Relaxed structures from a DFT study of these cases:
- an As dangling bond (backed by two Ga and one In) with added H near the interface of Al2O3 on In0.5Ga0.5As(110)
- an As dangling bond (backed by two Ga and one In) near the interface of Al2O3 on In0.5Ga0.5As(110)

They can include metastable forms and reference structures, such as a clean host or a free molecule. Learned potentials proposed many of the starting structures, and made any amorphous part.

A periodic cell (Al60As54Ga30H4In24O90, charge -1, net moment 1 μB), relaxed in r2SCAN:
262
Lattice="11.849 0 0 0 12.4576 0 0.4713 -0.3127 30.4117" pbc="T T T"
As 1.645 4.228 0.177
As 1.613 8.358 0.179
As 7.322 8.439 0.161
As 1.648 0.119 0.293
As 7.6 4.408 0.452
Ga 3.063 6.313 0.508
Ga 8.805 6.592 0.637
As 7.818 0.07 0.713
Ga 9.095 2.361 0.656
Ga 8.889 10.212 0.681
Ga 2.712 10.424 0.834
Ga 2.789 2.218 0.893
H 8.706 0.177 1.936
In 0.108 0.077 2.439
In 0.208 4.256 2.389
In 6.03 8.344 2.448
In 0.224 8.35 2.414
In 6.016 4.318 2.549
As 10.389 6.322 2.524
In 5.949 0.037 2.572
As 4.476 2.189 2.65
As 4.373 6.327 2.62
As 4.403 10.408 2.607
As 10.422 10.389 2.6
As 10.447 2.206 2.72
As 1.691 0.064 4.589
As 7.61 0.059 4.644
As 1.702 4.24 4.593
As 7.644 4.221 4.621
Ga 9.019 6.299 4.616
As 1.699 8.358 4.608
As 7.627 8.362 4.565
Ga 8.995 10.438 4.63
Ga 9.002 2.137 4.71
Ga 3.055 2.152 4.69
Ga 3.084 6.302 4.687
Ga 3.047 10.442 4.673
In 6.045 0.048 6.74
In 0.115 0.051 6.679
In 0.11 4.192 6.672
In 6.054 4.2 6.71
As 4.452 6.272 6.739
As 10.36 6.268 6.709
In 6.055 8.343 6.668
In 11.943 8.353 6.669
As 4.451 10.422 6.708
As 10.356 10.435 6.7
As 4.441 2.126 6.754
As 10.361 2.118 6.778
As 1.71 0.028 8.771
As 7.638 0.035 8.828
Ga 3.067 2.113 8.818
Ga 9.014 2.104 8.842
As 1.696 4.183 8.779
As 7.642 4.173 8.812
Ga 3.065 6.259 8.775
Ga 9.01 6.251 8.792
As 1.696 8.335 8.756
As 7.654 8.331 8.762
Ga 3.074 10.404 8.753
Ga 9.004 10.42 8.766
As 4.453 6.229 10.818
In 6.056 8.296 10.836
As 4.475 10.382 10.784
As 10.356 10.397 10.834
In 6.035 0.026 10.901
In 11.974 0.014 10.858
As 4.433 2.088 10.905
As 10.366 2.089 10.919
In 6.048 4.154 10.893
In 11.979 4.152 10.885
As 10.376 6.231 10.882
In 11.969 8.322 10.852
Ga 3.161 10.365 12.849
Ga 8.918 10.399 12.845
As 1.761 -0.043 12.921
Ga 3.11 6.219 12.869
As 1.756 8.303 12.905
As 7.618 8.274 12.945
As 7.588 0.032 13.012
Ga 3.116 2.049 13.012
Ga 8.982 2.075 12.979
As 1.766 4.136 12.951
As 7.608 4.156 13.016
Ga 9.003 6.216 12.953
In 11.858 -0.086 14.861
As 10.266 10.319 14.859
As 4.584 10.422 14.861
As 10.458 2.075 14.979
In 12.048 4.126 15.038
As 4.381 6.194 14.979
As 10.446 6.203 14.994
In 6.009 8.243 15.031
In 11.959 8.362 14.95
In 6.003 4.116 15.125
As 4.456 2.024 15.157
In 6.243 0.022 15.309
Ga 2.62 6.467 16.691
Ga 3.049 10.344 16.735
As 1.61 -0.079 16.921
Ga 8.925 10.28 16.928
Ga 2.806 2.036 17.02
As 7.925 3.857 16.98
Ga 9.033 6.04 17
As 7.58 8.074 17.159
As 1.411 8.513 17.154
Ga 9.591 1.796 17.292
As 1.506 4.266 17.322
As 7.819 0.002 17.447
H 4.027 10.487 17.972
H 7.178 4.013 18.29
O 3.596 6.614 18.328
O 10.337 9.97 18.282
O 10.826 2.794 18.452
O 3.41 1.425 18.896
O 9.989 5.523 18.854
O 10.471 0.456 19.052
O 4.991 4.032 19.133
Al 11.351 4.413 19.092
Al 10.991 11.319 19.209
Al 2.111 0.116 19.286
Al 3.799 5.25 19.396
Al 3.871 7.814 19.583
Al 7.048 8.415 19.608
O 5.167 8.997 19.566
Al 9.751 9.071 19.717
O 8.06 9.842 19.678
O 0.802 11.151 19.727
O 8.77 7.63 19.869
Al 11.172 1.792 19.967
Al 4.034 2.649 19.996
O 6.28 11.528 20.06
O 2.786 4.048 20.229
O 3.205 11.249 20.246
O 1.115 1.333 20.272
Al 9.01 5.996 20.25
Al 4.863 10.584 20.321
O 5.948 2.259 20.402
Al 6.256 3.975 20.389
O 0.719 5.664 20.41
O 2.307 8.33 20.352
O 7.358 5.351 20.532
O 4.53 6.463 20.522
Al 1.892 10.075 20.536
O 10.943 3.574 20.736
O 11.298 8.506 20.655
Al 6.325 0.636 20.758
O 10.081 10.706 20.765
Al 8.112 11.161 20.766
Al 0.796 7.357 20.898
O 8.054 0.485 21.115
O 6.7 7.91 21.379
Al 1.669 4.573 21.495
Al 5.947 6.279 21.603
O 10.677 1.16 21.699
O 3.556 2.108 21.678
Al 1.865 1.745 21.804
O 5.454 4.456 21.909
O 9.832 5.895 21.87
Al 11.188 9.911 21.977
O 5.244 0.368 22.069
O 4.985 10.145 22.091
Al 9.017 1.368 22.242
Al 10.212 4.159 22.246
O 1.197 9.925 22.153
O 7.773 10.435 22.389
O 1.142 3.162 22.522
Al 6.46 9.216 22.54
O 8.744 3.103 22.604
O 2.638 5.397 22.712
O 0.578 7.035 22.706
O 1.417 0.456 22.961
Al 4.83 1.922 23.006
Al 10.637 7.108 23.006
Al 11.469 0.381 23.073
O 5.211 6.546 23.172
O 10.424 8.835 23.173
Al 4.762 11.561 23.236
Al 4.338 4.978 23.343
O 11.045 11.197 23.302
O 8.95 0.393 23.719
O 11.135 4.343 23.723
Al 1.982 9.615 23.716
O 2.904 8.128 23.814
O 6.458 1.911 23.887
Al 1.973 6.569 23.915
Al 7.971 11.339 23.945
Al 7.595 3.25 24.115
O 4.283 3.368 24.05
O 3.226 10.84 24.128
O 4.091 0.684 24.153
O 6.138 8.697 24.171
O 6.274 11.643 24.172
Al 0.47 2.949 24.31
O 11.184 1.513 24.387
Al 4.535 7.599 24.4
Al 2.348 0.527 24.491
O 6.913 4.71 24.634
O 10.132 6.665 24.622
Al 10.727 9.991 24.605
O 2.069 2.203 24.948
O 3.606 5.973 24.909
O 0.693 9.602 24.891
O 8.882 10.225 24.948
Al 6.009 0.595 25.299
Al 9.494 1.235 25.256
O 8.824 2.884 25.35
Al 11.239 5.288 25.271
O 0.917 6.345 25.384
Al 3.698 2.746 25.59
O 12.095 3.798 25.862
Al 6.565 8.457 25.886
O 2.067 -0.24 26.032
O 7.733 0.431 25.973
Al 3.348 11.004 25.978
O 7.531 6.961 26.052
O 4.848 8.086 26.122
Al 9.28 6.98 26.156
O 5.028 1.766 26.338
Al 6.855 5.264 26.27
O 4.97 11.445 26.277
O 10.797 10.28 26.387
Al 3.787 5.554 26.645
O 2.985 3.941 26.744
O 2.57 9.619 26.74
Al 0.704 9.85 26.742
O 10.212 5.608 26.767
Al 8.979 10.05 26.775
O 10.065 1.392 26.908
O 7.14 9.771 26.898
O 5.379 5.354 27.074
Al 1.195 6.753 27.137
Al 8.998 3.015 27.169
Al 1.312 3.61 27.268
O 9.456 8.326 27.265
O 2.912 6.907 27.436
O 7.752 4.292 27.466
Al 3.762 8.508 27.5
O 12.156 8.205 27.561
Al 5.783 10.707 27.677
Al 7.965 0.321 27.757
O 0.956 1.924 27.817
Al 1.764 0.246 27.87
O 0.645 11.262 27.928
O 9.082 11.406 27.942
O 0.742 5.225 27.954
Al 4.977 1.171 28.09
O 3.431 0.455 28.201
O 6.306 -0.153 28.29
Al 11.09 1.778 28.309
O 8.015 1.99 28.287
O 10.419 3.464 28.312
Al 10.855 5.165 28.368
O 4.748 9.556 28.442
Al 10.67 8.206 28.61
Al 10.81 11.345 28.635
Al 6.92 3.334 28.842
O 5.408 2.552 29.023
O 10.486 6.573 29.348
O 10.937 0.45 29.363
O 10.586 9.754 29.459
H 4.622 6.007 29.786

A periodic cell (Al60As54Ga30H4In24O90, charge -1, net moment 1 μB), relaxed in HSE06:
262
Lattice="11.849 0 0 0 12.4576 0 0.4713 -0.3127 30.4117" pbc="T T T"
As 1.64 4.233 0.199
As 1.616 8.355 0.2
As 7.328 8.431 0.172
As 1.647 0.121 0.306
As 7.603 4.392 0.456
Ga 3.068 6.31 0.524
Ga 8.814 6.582 0.635
As 7.843 0.063 0.739
Ga 9.112 2.359 0.653
Ga 8.905 10.204 0.674
Ga 2.784 2.22 0.917
Ga 2.711 10.425 0.859
H 8.734 0.163 1.964
In 0.114 0.076 2.449
In 0.211 4.255 2.405
In 0.228 8.346 2.428
As 10.397 6.319 2.529
In 6.043 8.342 2.458
In 5.96 0.036 2.578
In 6.022 4.314 2.553
As 4.39 6.326 2.63
As 4.42 10.407 2.618
As 10.434 10.387 2.601
As 4.489 2.186 2.66
As 10.458 2.204 2.727
As 1.694 0.064 4.596
As 1.706 4.24 4.603
As 7.646 4.223 4.625
Ga 9.023 6.301 4.619
As 1.704 8.358 4.616
As 7.63 8.365 4.575
Ga 9.002 10.441 4.632
As 7.612 0.06 4.65
Ga 9.006 2.139 4.713
Ga 3.063 2.152 4.698
Ga 3.092 6.302 4.694
Ga 3.056 10.442 4.681
In 0.121 0.054 6.683
In 6.051 0.051 6.744
In 0.116 4.196 6.678
In 6.058 4.203 6.71
As 4.463 6.276 6.746
As 10.37 6.272 6.711
In 6.061 8.347 6.675
In 11.949 8.357 6.673
As 4.462 10.425 6.717
As 10.366 10.439 6.704
As 4.451 2.128 6.761
As 10.372 2.122 6.778
As 1.71 0.033 8.777
As 7.639 0.041 8.832
Ga 3.071 2.117 8.822
Ga 9.018 2.109 8.838
As 1.698 4.189 8.784
As 7.644 4.179 8.807
Ga 3.069 6.266 8.779
Ga 9.015 6.257 8.792
As 1.696 8.341 8.759
As 7.655 8.337 8.768
Ga 3.079 10.411 8.759
Ga 9.009 10.426 8.77
As 4.462 6.239 10.821
In 6.059 8.305 10.841
As 4.482 10.391 10.792
As 10.364 10.404 10.84
In 6.038 0.033 10.904
In 11.979 0.018 10.863
As 4.439 2.095 10.909
As 10.377 2.095 10.912
In 6.048 4.162 10.881
In 11.983 4.16 10.887
As 10.386 6.239 10.881
In 11.972 8.331 10.852
As 1.754 -0.034 12.931
Ga 3.112 6.231 12.87
Ga 9.005 6.225 12.949
As 1.755 8.315 12.903
As 7.617 8.281 12.949
Ga 3.164 10.377 12.858
Ga 8.921 10.407 12.851
As 7.586 0.039 13.014
Ga 3.117 2.053 13.016
Ga 8.983 2.082 12.963
As 1.768 4.146 12.951
As 7.607 4.163 12.996
In 11.856 -0.077 14.876
In 11.962 8.368 14.944
As 10.274 10.327 14.867
As 4.597 10.43 14.867
As 10.465 2.089 14.956
In 12.049 4.14 15.031
As 4.383 6.201 14.981
As 10.449 6.215 14.99
In 6.012 8.25 15.036
In 5.995 4.122 15.089
As 4.459 2.029 15.158
In 6.249 0.032 15.312
Ga 2.616 6.461 16.698
Ga 3.052 10.332 16.735
As 1.624 -0.083 16.919
As 7.899 3.892 16.949
Ga 8.939 10.293 16.943
Ga 2.808 2.037 17.028
Ga 9.028 6.064 16.995
As 1.406 8.509 17.148
Ga 9.541 1.853 17.238
As 7.58 8.099 17.165
As 1.488 4.258 17.323
As 7.827 0.022 17.448
H 4.019 10.462 17.989
H 7.129 4.022 18.244
O 3.591 6.61 18.335
O 10.336 9.963 18.302
O 10.78 2.774 18.442
O 9.97 5.517 18.847
O 3.401 1.431 18.899
O 10.467 0.43 19.084
O 4.99 4.03 19.141
Al 11.315 4.386 19.07
Al 10.992 11.305 19.233
Al 2.104 0.113 19.289
Al 3.802 5.252 19.405
Al 3.869 7.817 19.582
Al 7.045 8.419 19.617
O 5.165 8.998 19.575
Al 9.746 9.07 19.735
O 8.058 9.843 19.695
O 0.807 11.143 19.732
O 8.765 7.628 19.868
Al 11.158 1.778 19.96
Al 4.027 2.65 20.001
O 6.279 11.532 20.068
O 2.787 4.052 20.229
O 3.206 11.245 20.249
O 1.106 1.331 20.27
Al 9.005 5.995 20.251
Al 4.863 10.586 20.33
O 5.944 2.261 20.414
Al 6.245 3.978 20.402
O 0.728 5.675 20.421
O 2.305 8.332 20.35
O 7.354 5.346 20.534
O 4.533 6.468 20.518
Al 1.896 10.073 20.541
O 10.932 3.57 20.719
O 11.292 8.497 20.674
Al 6.323 0.638 20.767
O 10.081 10.689 20.783
Al 8.107 11.161 20.78
Al 0.799 7.359 20.908
O 8.049 0.483 21.129
O 6.698 7.912 21.386
Al 1.668 4.581 21.491
Al 5.942 6.283 21.603
O 10.673 1.17 21.706
O 3.547 2.108 21.678
Al 1.854 1.75 21.798
O 5.447 4.466 21.911
O 9.834 5.892 21.865
Al 11.192 9.9 21.991
O 5.234 0.369 22.068
O 4.985 10.149 22.098
Al 9.016 1.371 22.247
Al 10.214 4.156 22.236
O 1.201 9.916 22.157
O 7.769 10.437 22.401
O 1.136 3.169 22.511
Al 6.457 9.219 22.547
O 8.743 3.104 22.605
O 2.634 5.396 22.714
O 0.58 7.037 22.712
O 1.409 0.466 22.96
Al 4.822 1.921 23.003
Al 10.642 7.106 23.003
Al 11.462 0.384 23.073
O 5.203 6.546 23.169
O 10.433 8.833 23.192
Al 4.76 11.565 23.239
Al 4.331 4.981 23.34
O 11.054 11.196 23.306
O 8.955 0.394 23.719
O 11.135 4.339 23.712
Al 1.981 9.617 23.723
O 2.901 8.129 23.821
O 6.452 1.913 23.882
Al 1.974 6.569 23.914
O 4.281 3.368 24.043
Al 7.97 11.347 23.955
Al 7.592 3.247 24.115
O 3.218 10.849 24.126
O 4.087 0.686 24.15
O 6.136 8.688 24.172
O 6.271 11.649 24.169
Al 0.468 2.948 24.296
O 11.181 1.516 24.383
Al 4.531 7.595 24.397
Al 2.344 0.528 24.485
O 6.911 4.7 24.639
O 10.129 6.651 24.612
Al 10.733 9.999 24.614
O 2.067 2.204 24.937
O 3.603 5.971 24.902
O 0.694 9.613 24.898
O 8.895 10.241 24.951
Al 9.492 1.242 25.248
Al 6.005 0.601 25.29
O 8.817 2.883 25.349
Al 11.241 5.284 25.258
O 0.916 6.341 25.379
Al 3.694 2.743 25.577
O 12.097 3.797 25.845
Al 6.563 8.438 25.884
O 2.066 -0.232 26.028
O 7.727 0.433 25.961
O 7.532 6.946 26.05
Al 3.343 11.013 25.978
Al 9.279 6.966 26.144
O 4.848 8.07 26.115
O 5.017 1.76 26.33
Al 6.851 5.251 26.273
O 4.967 11.441 26.267
O 10.801 10.277 26.402
Al 3.786 5.553 26.637
O 2.984 3.938 26.732
O 2.575 9.619 26.73
Al 0.712 9.844 26.744
O 10.215 5.601 26.753
Al 8.977 10.04 26.769
O 10.06 1.39 26.898
O 7.14 9.756 26.883
O 5.374 5.35 27.068
Al 1.194 6.744 27.13
Al 8.993 3.004 27.168
Al 1.31 3.604 27.247
O 9.457 8.315 27.245
O 2.909 6.906 27.427
O 7.743 4.273 27.468
Al 3.764 8.505 27.484
O 12.161 8.196 27.556
Al 7.962 0.314 27.741
Al 5.783 10.698 27.657
O 0.955 1.925 27.811
Al 1.762 0.245 27.868
O 0.743 5.214 27.943
O 0.659 11.253 27.922
O 9.071 11.399 27.927
Al 4.973 1.155 28.078
O 3.428 0.439 28.201
O 6.306 -0.166 28.274
Al 11.086 1.773 28.298
O 8.022 1.975 28.287
O 10.416 3.46 28.299
Al 10.857 5.158 28.351
O 4.755 9.546 28.421
Al 10.667 8.197 28.592
Al 10.81 11.331 28.597
Al 6.924 3.31 28.844
O 5.415 2.528 29.011
O 10.939 0.432 29.329
O 10.485 6.564 29.33
O 10.578 9.746 29.435
H 4.626 6.002 29.795

A periodic cell (Al60As54Ga30H4In24O90, charge -2), relaxed in HSE06:
262
Lattice="11.849 0 0 0 12.4576 0 0.4713 -0.3127 30.4117" pbc="T T T"
As 1.816 4.386 0.159
As 1.671 8.416 0.184
As 7.362 8.478 0.171
Ga 9.345 2.459 0.414
As 7.574 4.308 0.421
As 1.912 0.329 0.514
Ga 3.204 6.446 0.521
As 7.931 0.093 0.609
Ga 3.29 2.522 0.634
Ga 8.762 6.547 0.563
Ga 8.964 10.262 0.597
Ga 2.804 10.462 0.794
H 8.86 0.351 1.784
In 0.343 4.308 2.338
As 10.433 6.332 2.44
In 0.257 8.381 2.387
In 6.117 0.087 2.5
In 0.173 0.206 2.502
In 6.113 8.419 2.463
As 10.526 10.469 2.524
As 4.643 2.243 2.643
As 10.494 2.318 2.635
In 6.139 4.376 2.591
As 4.496 6.388 2.646
As 4.501 10.498 2.576
As 1.773 0.126 4.605
As 7.718 0.124 4.605
Ga 3.144 2.213 4.634
As 1.786 4.299 4.569
As 7.748 4.3 4.645
Ga 9.126 6.365 4.573
As 1.76 8.408 4.573
As 7.733 8.436 4.552
Ga 3.122 10.492 4.633
Ga 9.11 10.51 4.577
Ga 9.104 2.216 4.659
Ga 3.166 6.365 4.678
In 0.194 4.249 6.646
In 0.182 8.415 6.65
In 6.145 8.404 6.643
In 0.194 0.109 6.686
In 6.129 0.104 6.684
As 4.521 2.179 6.716
As 10.446 2.177 6.742
In 6.123 4.259 6.696
As 4.534 6.338 6.733
As 10.453 6.33 6.681
As 4.532 10.476 6.672
As 10.443 10.493 6.678
As 1.765 8.391 8.741
As 7.719 8.384 8.749
Ga 3.153 10.457 8.727
Ga 9.074 10.474 8.744
As 1.782 0.079 8.77
As 7.697 0.088 8.79
Ga 3.145 2.164 8.791
Ga 9.08 2.157 8.799
As 1.768 4.236 8.758
As 7.707 4.228 8.789
Ga 3.138 6.316 8.766
Ga 9.085 6.305 8.763
As 4.516 6.279 10.816
In 6.117 8.345 10.824
In 0.177 8.373 10.829
As 4.54 10.432 10.765
As 10.415 10.446 10.825
In 0.185 0.058 10.851
In 6.098 0.074 10.87
As 4.494 2.135 10.889
As 10.432 2.136 10.877
In 0.194 4.2 10.859
In 6.105 4.203 10.861
As 10.442 6.279 10.86
Ga 3.21 10.413 12.832
Ga 8.971 10.437 12.849
As 1.793 -0.002 12.923
Ga 9.03 2.113 12.931
As 1.809 4.179 12.935
Ga 3.158 6.267 12.869
Ga 9.055 6.26 12.935
As 7.661 8.312 12.938
As 1.8 8.351 12.881
As 7.633 0.071 12.984
Ga 3.161 2.084 13.005
As 7.655 4.196 12.973
As 4.642 10.456 14.833
In 11.894 -0.055 14.88
As 10.488 2.106 14.93
In 12.012 8.396 14.933
As 10.312 10.348 14.876
In 12.067 4.159 15.008
As 4.413 6.234 14.987
As 10.483 6.249 14.983
In 6.058 8.279 15.039
In 6.021 4.151 15.057
As 4.487 2.054 15.151
In 6.288 0.059 15.287
Ga 2.632 6.465 16.719
Ga 3.113 10.357 16.717
As 1.663 -0.084 16.908
As 7.905 3.932 16.909
Ga 2.826 2.041 17.039
Ga 9.044 6.101 16.994
Ga 8.969 10.309 16.963
As 1.458 8.543 17.134
Ga 9.517 1.869 17.204
As 7.599 8.143 17.18
As 1.485 4.258 17.302
As 7.835 0.029 17.437
H 4.105 10.511 17.949
H 7.102 4.064 18.179
O 10.725 2.751 18.427
O 3.584 6.605 18.361
O 10.31 9.959 18.366
O 9.974 5.509 18.818
O 3.394 1.446 18.892
Al 11.301 4.352 19.015
O 10.471 0.409 19.098
O 5.028 4.052 19.161
Al 2.094 0.112 19.294
Al 10.988 11.293 19.303
Al 3.842 5.267 19.448
O 5.194 8.975 19.528
Al 3.858 7.835 19.596
Al 7.038 8.412 19.672
O 8.738 7.597 19.813
Al 9.719 9.057 19.795
O 0.821 11.148 19.757
O 8.047 9.828 19.869
Al 11.119 1.768 19.983
Al 4.058 2.647 20.001
O 6.296 11.566 20.066
O 1.089 1.355 20.235
O 2.806 4.054 20.213
Al 9.008 5.976 20.238
O 3.231 11.237 20.23
Al 4.905 10.577 20.272
O 5.934 2.236 20.377
O 0.785 5.733 20.425
O 2.303 8.375 20.363
Al 6.255 3.955 20.457
O 4.542 6.507 20.54
O 7.373 5.313 20.551
Al 1.909 10.114 20.631
O 11.004 3.58 20.676
O 11.217 8.459 20.737
Al 6.32 0.637 20.846
O 10.087 10.705 20.847
Al 0.801 7.401 20.945
Al 8.133 11.163 20.95
O 8.041 0.481 21.208
O 6.741 7.893 21.448
Al 1.692 4.61 21.469
Al 5.927 6.29 21.649
O 10.573 1.194 21.734
O 3.579 2.121 21.685
Al 1.877 1.771 21.756
O 9.877 5.897 21.821
O 5.418 4.493 21.916
O 5.054 10.045 22.003
O 5.151 0.311 22.07
Al 11.147 9.895 22.065
Al 10.308 4.173 22.203
O 1.114 9.855 22.183
Al 8.9 1.414 22.381
O 1.184 3.19 22.477
O 8.863 3.192 22.631
Al 6.523 9.23 22.617
O 7.755 10.536 22.589
O 2.632 5.416 22.716
O 0.564 7.065 22.734
O 1.379 0.47 22.825
Al 11.47 0.392 23.019
Al 4.883 1.9 23.013
Al 10.624 7.138 22.974
Al 4.699 11.429 23.09
O 5.169 6.528 23.209
O 10.334 8.852 23.244
O 6.634 2.057 23.319
Al 4.311 4.949 23.377
O 11.037 11.223 23.369
O 3.07 11.036 23.61
O 11.225 4.338 23.674
Al 1.937 9.699 23.792
O 8.92 0.474 23.917
Al 1.945 6.593 23.916
O 2.864 8.179 23.891
Al 7.61 3.301 24.033
O 4.321 3.329 24.103
O 6.125 8.629 24.213
O 6.023 11.444 24.236
Al 2.394 0.237 24.331
O 4.174 0.752 24.31
O 11.253 1.555 24.33
Al 0.587 2.928 24.259
Al 7.795 11.518 24.291
Al 4.483 7.586 24.419
O 10.07 6.59 24.536
O 6.873 4.674 24.685
Al 10.672 10.046 24.671
O 2.052 2.007 24.858
O 3.547 5.941 24.906
O 0.565 9.468 24.902
O 8.874 10.302 25.068
Al 9.751 1.412 25.23
Al 11.23 5.237 25.217
O 8.74 2.85 25.368
O 0.882 6.293 25.369
Al 3.621 2.535 25.531
Al 5.478 0.113 25.551
O 1.801 11.865 25.692
O 12.092 3.73 25.821
Al 6.502 8.336 25.913
O 7.271 0.052 25.99
Al 9.223 6.923 26.047
O 7.475 6.862 26.111
O 4.817 7.959 26.159
Al 6.748 5.178 26.326
O 4.848 1.59 26.528
O 4.595 11.279 26.472
Al 3.689 5.419 26.606
O 10.836 10.386 26.562
O 2.907 3.797 26.69
O 10.179 5.606 26.681
Al 0.749 9.726 26.701
O 2.537 9.483 26.759
Al 8.827 9.999 26.824
O 7.009 9.668 26.94
Al 2.836 11.279 26.942
O 9.919 1.341 26.967
O 5.26 5.239 27.112
Al 1.131 6.653 27.12
O 9.421 8.304 27.13
Al 8.782 2.901 27.189
Al 1.237 3.534 27.274
O 2.84 6.77 27.439
O 7.535 4.147 27.537
O 12.094 8.103 27.52
Al 3.686 8.372 27.481
Al 7.707 0.155 27.719
Al 5.62 10.521 27.734
O 0.644 5.143 27.946
O 8.947 11.36 27.945
O 0.985 11.033 27.983
O 3.082 0.204 28.106
O 0.82 2.026 28.097
Al 4.716 0.946 28.201
O 7.718 1.831 28.213
O 10.191 3.488 28.182
Al 10.741 5.122 28.272
Al 10.845 11.139 28.269
O 6.069 12.123 28.402
Al 10.89 1.807 28.511
Al 10.598 8.134 28.513
O 4.606 9.397 28.535
Al 1.307 0.262 28.714
Al 6.706 3.158 28.906
O 11.327 0.165 29.019
O 5.154 2.277 29.292
O 10.386 6.524 29.268
O 10.555 9.692 29.322
H 4.799 6.18 29.829
